Relaxed surfaces of NiSnO3 (R-3)

Miller indices refer to the conventional cell with roughly a = 5.3 Å, c = 14.2 Å. A slab's termination, or an adsorbate's site, needn't be the most stable one. Unless it was free, the lattice is the bulk crystal's, which may come from another functional.

A (0001) slab with H2O added as an adsorbate (H2Ni4O13Sn4), relaxed in r2SCAN with the first 11 atoms held:
23
Lattice="5.2512 0 0 -2.6256 4.5477 0 0 0 23.036" pbc="T T F"
Ni 0 0 6.389
O 1.821 0.08 6.803
O 4.271 1.537 6.803
O 1.784 2.93 6.803
Sn 0 3.032 7.742
Sn 2.626 1.516 8.107
O 0.827 1.653 9.095
O -1.607 3.005 9.095
O 0.78 4.437 9.095
Ni 0 0 9.977
Ni 0 3.032 10.559
O 1.605 0.019 11.442
O 4.414 1.392 11.44
O 1.85 3.144 11.447
Sn 2.62 1.516 12.434
Sn -0.004 0.007 12.785
O 3.467 0.13 13.73
O 0.973 1.488 13.719
O 3.411 2.967 13.807
Ni 0.02 3.044 14.333
H 2.242 2.846 15.214
O 1.491 3.068 15.822
H 1.627 4.002 16.022

A (0001) slab with H2O added as an adsorbate (H2Ni4O13Sn4), relaxed in HSE06+D4 with the first 11 atoms held:
23
Lattice="5.2512 0 0 -2.6256 4.5477 0 0 0 23.036" pbc="T T F"
Ni 0 0 6.389
O 1.821 0.08 6.803
O 4.271 1.537 6.803
O 1.784 2.93 6.803
Sn 0 3.032 7.742
Sn 2.626 1.516 8.107
O 0.827 1.653 9.095
O -1.607 3.005 9.095
O 0.78 4.437 9.095
Ni 0 0 9.977
Ni 0 3.032 10.559
O 1.604 0.024 11.436
O 4.407 1.389 11.434
O 1.857 3.139 11.441
Sn 2.619 1.514 12.414
Sn 5.246 0.007 12.763
O 3.469 0.133 13.691
O 0.971 1.482 13.68
O 3.4 2.97 13.776
Ni 0.02 3.043 14.283
H 2.245 2.855 15.186
O 1.487 3.06 15.786
H 1.615 3.986 16.01
